Relaxed structures from a DFT study of Ru(chd)(CO)2 adsorbed on Ru(10-11)

They can include metastable forms and reference structures, such as a clean host or a free molecule. Learned potentials proposed many of the starting structures, and made any amorphous part.

A slab (C8H8O2Ru97), relaxed in rev-vdW-DF2 with the first 48 atoms held:
115
Lattice="12.7002 0 0 -2.2867 12.4927 0 0 0 25" pbc="T T F"
Ru -0.196 1.928 6
Ru 6.154 1.928 6
Ru 1.54 4.01 6
Ru 7.89 4.01 6
Ru 3.275 6.092 6
Ru 9.625 6.092 6
Ru -1.339 8.174 6
Ru 5.011 8.174 6
Ru 0.396 10.256 6
Ru 6.746 10.256 6
Ru 2.132 12.338 6
Ru 8.482 12.338 6
Ru 2.401 1.528 6.343
Ru 8.751 1.528 6.343
Ru 4.136 3.61 6.343
Ru 10.486 3.61 6.343
Ru -0.478 5.692 6.343
Ru 5.872 5.692 6.343
Ru 1.257 7.774 6.343
Ru 7.607 7.774 6.343
Ru 2.993 9.856 6.343
Ru 9.343 9.856 6.343
Ru -1.622 11.938 6.343
Ru 4.728 11.938 6.343
Ru 4.419 1.61 8.058
Ru 10.769 1.61 8.058
Ru -0.196 3.692 8.058
Ru 6.154 3.692 8.058
Ru 1.54 5.774 8.058
Ru 7.89 5.774 8.058
Ru 3.275 7.856 8.058
Ru 9.625 7.856 8.058
Ru -1.339 9.939 8.058
Ru 5.011 9.939 8.058
Ru 0.396 12.021 8.058
Ru 6.746 12.021 8.058
Ru 0.665 1.21 8.401
Ru 7.015 1.21 8.401
Ru 2.401 3.292 8.401
Ru 8.751 3.292 8.401
Ru 4.136 5.374 8.401
Ru 10.486 5.374 8.401
Ru -0.478 7.456 8.401
Ru 5.872 7.456 8.401
Ru 1.257 9.539 8.401
Ru 7.607 9.539 8.401
Ru 2.993 11.621 8.401
Ru 9.343 11.621 8.401
Ru 2.677 1.299 10.148
Ru 4.413 3.384 10.141
Ru 10.762 3.382 10.148
Ru 6.142 5.465 10.122
Ru 1.538 7.543 10.15
Ru 3.267 9.621 10.148
Ru 5.005 11.701 10.13
Ru 9.017 1.306 10.174
Ru -0.207 5.471 10.154
Ru 7.874 7.542 10.153
Ru 9.622 9.628 10.154
Ru -1.34 11.705 10.151
Ru 5.285 0.907 10.501
Ru 11.61 0.9 10.488
Ru 0.644 2.977 10.48
Ru 6.995 2.976 10.491
Ru 2.395 5.06 10.472
Ru 8.735 5.054 10.493
Ru 4.138 7.141 10.479
Ru 10.469 7.144 10.488
Ru -0.48 9.225 10.48
Ru 5.872 9.233 10.473
Ru 1.254 11.308 10.483
Ru 7.599 11.325 10.485
Ru 0.974 0.954 12.139
Ru 2.695 3.036 12.122
Ru 4.446 5.132 12.132
Ru 10.809 5.13 12.141
Ru -0.17 7.209 12.143
Ru 6.164 7.231 12.14
Ru 1.565 9.277 12.144
Ru 7.913 9.293 12.139
Ru 3.293 11.359 12.136
Ru 9.671 11.351 12.143
Ru 7.291 0.927 12.177
Ru 9.057 3.02 12.234
Ru 3.53 0.568 12.426
Ru 11.691 2.683 12.422
Ru 0.672 4.754 12.422
Ru 2.403 6.816 12.428
Ru 8.763 6.848 12.427
Ru 4.129 8.909 12.426
Ru 10.487 8.913 12.429
Ru -0.478 10.987 12.428
Ru 5.849 10.96 12.409
Ru 9.941 0.494 12.479
Ru 5.247 2.626 12.495
Ru 7.034 4.794 12.511
C 9.057 1.96 13.999
Ru 7.248 2.73 14.262
C 7.766 4.827 14.347
O 9.912 1.251 14.561
H 4.026 0.76 14.676
H 4.278 3.268 14.719
H 3.771 12.125 14.849
C 5.088 2.619 15.09
O 8.253 5.452 15.23
C 4.683 1.206 15.462
C 5.911 0.328 15.698
C 7.16 1.159 15.873
H 8.082 0.591 16.02
C 6.027 3.276 15.96
H 5.944 4.332 16.222
H 4.049 1.257 16.367
C 7.116 2.474 16.423
H 3.491 12.182 16.592
H 7.92 2.902 17.023

A slab (C8H8O2Ru97), relaxed in rev-vdW-DF2 with the first 48 atoms held:
115
Lattice="12.7002 0 0 -2.2867 12.4927 0 0 0 25" pbc="T T F"
Ru -0.196 1.928 6
Ru 6.154 1.928 6
Ru 1.54 4.01 6
Ru 7.89 4.01 6
Ru 3.275 6.092 6
Ru 9.625 6.092 6
Ru -1.339 8.174 6
Ru 5.011 8.174 6
Ru 0.396 10.256 6
Ru 6.746 10.256 6
Ru 2.132 12.338 6
Ru 8.482 12.338 6
Ru 2.401 1.528 6.343
Ru 8.751 1.528 6.343
Ru 4.136 3.61 6.343
Ru 10.486 3.61 6.343
Ru -0.478 5.692 6.343
Ru 5.872 5.692 6.343
Ru 1.257 7.774 6.343
Ru 7.607 7.774 6.343
Ru 2.993 9.856 6.343
Ru 9.343 9.856 6.343
Ru -1.622 11.938 6.343
Ru 4.728 11.938 6.343
Ru 4.419 1.61 8.058
Ru 10.769 1.61 8.058
Ru -0.196 3.692 8.058
Ru 6.154 3.692 8.058
Ru 1.54 5.774 8.058
Ru 7.89 5.774 8.058
Ru 3.275 7.856 8.058
Ru 9.625 7.856 8.058
Ru -1.339 9.939 8.058
Ru 5.011 9.939 8.058
Ru 0.396 12.021 8.058
Ru 6.746 12.021 8.058
Ru 0.665 1.21 8.401
Ru 7.015 1.21 8.401
Ru 2.401 3.292 8.401
Ru 8.751 3.292 8.401
Ru 4.136 5.374 8.401
Ru 10.486 5.374 8.401
Ru -0.478 7.456 8.401
Ru 5.872 7.456 8.401
Ru 1.257 9.539 8.401
Ru 7.607 9.539 8.401
Ru 2.993 11.621 8.401
Ru 9.343 11.621 8.401
Ru 2.674 1.295 10.149
Ru 9.028 1.303 10.148
Ru 4.409 3.383 10.148
Ru -0.21 5.478 10.092
Ru 1.533 7.544 10.126
Ru 3.276 9.617 10.149
Ru -1.349 11.704 10.146
Ru 10.769 3.38 10.156
Ru 6.133 5.467 10.166
Ru 7.882 7.542 10.152
Ru 9.618 9.626 10.152
Ru 5.009 11.708 10.154
Ru 5.253 0.902 10.48
Ru 11.636 0.914 10.506
Ru 0.659 2.979 10.504
Ru 7.001 2.977 10.478
Ru 2.393 5.065 10.472
Ru 8.73 5.056 10.475
Ru 4.123 7.139 10.498
Ru 10.477 7.143 10.471
Ru -0.482 9.239 10.473
Ru 5.873 9.226 10.482
Ru 1.246 11.314 10.482
Ru 7.607 11.309 10.483
Ru 7.32 0.956 12.142
Ru 9.054 3.036 12.137
Ru 10.76 5.14 12.136
Ru -0.186 7.217 12.127
Ru 6.189 7.215 12.148
Ru 1.588 9.265 12.132
Ru 7.92 9.277 12.147
Ru 3.322 11.347 12.132
Ru 9.636 11.363 12.147
Ru 0.993 0.931 12.217
Ru 4.447 5.137 12.188
Ru 2.707 3.03 12.258
Ru 9.875 0.565 12.42
Ru 5.331 2.671 12.421
Ru 7.022 4.739 12.424
Ru 0.62 4.805 12.435
Ru 8.745 6.822 12.43
Ru 4.153 8.924 12.432
Ru 10.479 8.903 12.426
Ru -0.492 10.919 12.414
Ru 5.877 10.996 12.428
Ru 3.635 0.498 12.481
Ru 11.608 2.662 12.502
Ru 2.39 6.868 12.506
C 2.229 4.465 13.625
C 2.151 1.337 13.928
O 3.057 5.402 14.008
Ru 1.009 2.909 14.287
O 2.967 0.636 14.566
H 10.884 2.017 14.857
H 10.583 4.471 15.142
C 11.677 2.628 15.313
H -0.207 5.717 15.572
C 0.032 1.906 15.948
C 11.232 3.962 15.873
H 0.063 0.815 15.967
C 1.036 4.084 16.172
C -0.267 4.846 16.245
H 1.939 4.678 16.342
C 1.124 2.688 16.445
H 10.604 3.763 16.762
H 2.013 2.215 16.865
H -0.379 5.255 17.266

A slab (C8H8O2Ru97), relaxed in rev-vdW-DF2 with the first 48 atoms held:
115
Lattice="12.7002 0 0 -2.2867 12.4927 0 0 0 25" pbc="T T F"
Ru -0.196 1.928 6
Ru 6.154 1.928 6
Ru 1.54 4.01 6
Ru 7.89 4.01 6
Ru 3.275 6.092 6
Ru 9.625 6.092 6
Ru -1.339 8.174 6
Ru 5.011 8.174 6
Ru 0.396 10.256 6
Ru 6.746 10.256 6
Ru 2.132 12.338 6
Ru 8.482 12.338 6
Ru 2.401 1.528 6.343
Ru 8.751 1.528 6.343
Ru 4.136 3.61 6.343
Ru 10.486 3.61 6.343
Ru -0.478 5.692 6.343
Ru 5.872 5.692 6.343
Ru 1.257 7.774 6.343
Ru 7.607 7.774 6.343
Ru 2.993 9.856 6.343
Ru 9.343 9.856 6.343
Ru -1.622 11.938 6.343
Ru 4.728 11.938 6.343
Ru 4.419 1.61 8.058
Ru 10.769 1.61 8.058
Ru -0.196 3.692 8.058
Ru 6.154 3.692 8.058
Ru 1.54 5.774 8.058
Ru 7.89 5.774 8.058
Ru 3.275 7.856 8.058
Ru 9.625 7.856 8.058
Ru -1.339 9.939 8.058
Ru 5.011 9.939 8.058
Ru 0.396 12.021 8.058
Ru 6.746 12.021 8.058
Ru 0.665 1.21 8.401
Ru 7.015 1.21 8.401
Ru 2.401 3.292 8.401
Ru 8.751 3.292 8.401
Ru 4.136 5.374 8.401
Ru 10.486 5.374 8.401
Ru -0.478 7.456 8.401
Ru 5.872 7.456 8.401
Ru 1.257 9.539 8.401
Ru 7.607 9.539 8.401
Ru 2.993 11.621 8.401
Ru 9.343 11.621 8.401
Ru 2.674 1.301 10.146
Ru 10.761 3.396 10.101
Ru -0.202 5.461 10.125
Ru 1.541 7.536 10.15
Ru 9.615 9.624 10.148
Ru -1.352 11.708 10.149
Ru 5.006 11.712 10.148
Ru 9.035 1.296 10.157
Ru 4.397 3.386 10.167
Ru 6.146 5.46 10.151
Ru 7.883 7.545 10.153
Ru 3.273 9.625 10.154
Ru 5.266 0.895 10.477
Ru 11.623 0.901 10.505
Ru 0.66 2.983 10.474
Ru 6.997 2.973 10.473
Ru 2.388 5.057 10.498
Ru 8.74 5.062 10.47
Ru 4.138 7.143 10.48
Ru 10.483 7.157 10.473
Ru -0.49 9.234 10.482
Ru 5.872 9.229 10.484
Ru 1.231 11.314 10.479
Ru 7.61 11.325 10.505
Ru 7.313 0.954 12.131
Ru 9.031 3.056 12.127
Ru 4.455 5.135 12.147
Ru 10.781 5.133 12.126
Ru -0.147 7.181 12.131
Ru 6.183 7.194 12.146
Ru 1.586 9.267 12.132
Ru 7.901 9.278 12.148
Ru 3.299 11.367 12.14
Ru 2.714 3.057 12.187
Ru 9.663 11.342 12.232
Ru 0.989 0.956 12.256
Ru 3.599 0.591 12.42
Ru 5.289 2.66 12.425
Ru 11.6 2.724 12.438
Ru 7.011 4.74 12.43
Ru 2.42 6.845 12.433
Ru 8.743 6.819 12.427
Ru 10.473 8.838 12.414
Ru 4.138 8.911 12.428
Ru 5.852 10.975 12.422
Ru 9.871 0.563 12.511
Ru 0.657 4.784 12.508
Ru -0.389 10.915 12.471
C 0.501 2.377 13.64
C -1.877 11.721 13.931
O 1.309 3.322 14.032
Ru 11.94 0.806 14.249
O -1.022 11.037 14.541
H 8.981 0.727 14.698
C 9.931 0.548 15.238
H 7.411 10.912 15.385
H 10.204 2.728 15.511
C 10.588 1.727 15.713
C 7.69 11.754 16.038
C 11.863 1.526 16.323
H 9.532 10.597 16.273
C 12.313 0.183 16.377
H 0.66 0.017 16.644
H -0.201 2.372 16.586
C 9.083 11.525 16.656
H 6.916 11.809 16.826
H 9.008 11.397 17.751

A slab (C8H8O2Ru97), relaxed in rev-vdW-DF2 with the first 48 atoms held:
115
Lattice="12.7002 0 0 -2.2867 12.4927 0 0 0 25" pbc="T T F"
Ru -0.196 1.928 6
Ru 6.154 1.928 6
Ru 1.54 4.01 6
Ru 7.89 4.01 6
Ru 3.275 6.092 6
Ru 9.625 6.092 6
Ru -1.339 8.174 6
Ru 5.011 8.174 6
Ru 0.396 10.256 6
Ru 6.746 10.256 6
Ru 2.132 12.338 6
Ru 8.482 12.338 6
Ru 2.401 1.528 6.343
Ru 8.751 1.528 6.343
Ru 4.136 3.61 6.343
Ru 10.486 3.61 6.343
Ru -0.478 5.692 6.343
Ru 5.872 5.692 6.343
Ru 1.257 7.774 6.343
Ru 7.607 7.774 6.343
Ru 2.993 9.856 6.343
Ru 9.343 9.856 6.343
Ru -1.622 11.938 6.343
Ru 4.728 11.938 6.343
Ru 4.419 1.61 8.058
Ru 10.769 1.61 8.058
Ru -0.196 3.692 8.058
Ru 6.154 3.692 8.058
Ru 1.54 5.774 8.058
Ru 7.89 5.774 8.058
Ru 3.275 7.856 8.058
Ru 9.625 7.856 8.058
Ru -1.339 9.939 8.058
Ru 5.011 9.939 8.058
Ru 0.396 12.021 8.058
Ru 6.746 12.021 8.058
Ru 0.665 1.21 8.401
Ru 7.015 1.21 8.401
Ru 2.401 3.292 8.401
Ru 8.751 3.292 8.401
Ru 4.136 5.374 8.401
Ru 10.486 5.374 8.401
Ru -0.478 7.456 8.401
Ru 5.872 7.456 8.401
Ru 1.257 9.539 8.401
Ru 7.607 9.539 8.401
Ru 2.993 11.621 8.401
Ru 9.343 11.621 8.401
Ru 2.674 1.305 10.144
Ru 9.024 1.293 10.136
Ru 6.149 5.461 10.149
Ru 7.88 7.538 10.145
Ru 3.273 9.623 10.149
Ru 9.617 9.618 10.127
Ru 5.003 11.709 10.146
Ru 4.412 3.382 10.153
Ru 10.76 3.373 10.163
Ru -0.205 5.471 10.166
Ru 1.541 7.542 10.152
Ru -1.357 11.711 10.171
Ru 5.254 0.892 10.48
Ru 11.608 0.892 10.49
Ru 0.647 2.979 10.501
Ru 7.008 2.973 10.474
Ru 2.406 5.064 10.453
Ru 8.739 5.052 10.474
Ru 4.139 7.145 10.482
Ru 10.489 7.152 10.469
Ru -0.486 9.243 10.485
Ru 5.868 9.229 10.48
Ru 1.235 11.31 10.488
Ru 7.61 11.312 10.498
Ru 7.301 0.946 12.121
Ru 9.038 3.031 12.132
Ru 2.717 3.055 12.136
Ru 4.437 5.128 12.138
Ru -0.158 7.248 12.141
Ru 6.172 7.2 12.146
Ru 1.589 9.268 12.138
Ru 7.905 9.281 12.133
Ru 3.299 11.363 12.138
Ru 0.977 0.964 12.231
Ru 10.768 5.158 12.172
Ru 9.598 11.324 12.183
Ru 3.604 0.599 12.421
Ru 5.286 2.671 12.425
Ru 7.019 4.738 12.425
Ru 2.401 6.826 12.428
Ru 8.728 6.835 12.416
Ru 4.137 8.904 12.428
Ru 10.459 8.873 12.408
Ru 5.849 10.973 12.424
Ru 9.858 0.537 12.505
Ru 11.65 2.711 12.515
Ru 0.69 4.782 12.466
Ru -0.436 10.905 12.473
C 11.819 4.4 13.826
C -1.263 12.397 13.977
Ru 11.893 0.628 14.149
H 8.893 1.129 14.499
O -0.394 11.717 14.554
H 6.51 11.128 14.825
C 9.749 0.583 14.955
O 11.756 4.507 15.018
H 8.626 10.193 15.138
C 7.124 11.718 15.54
C 10.642 1.437 15.702
H 10.522 2.519 15.757
C 8.401 10.955 15.905
C 9.587 11.88 16.039
C 11.743 0.773 16.326
H 10.533 11.401 16.304
H 6.485 11.873 16.429
H -0.178 1.341 16.837
H 8.273 10.401 16.855
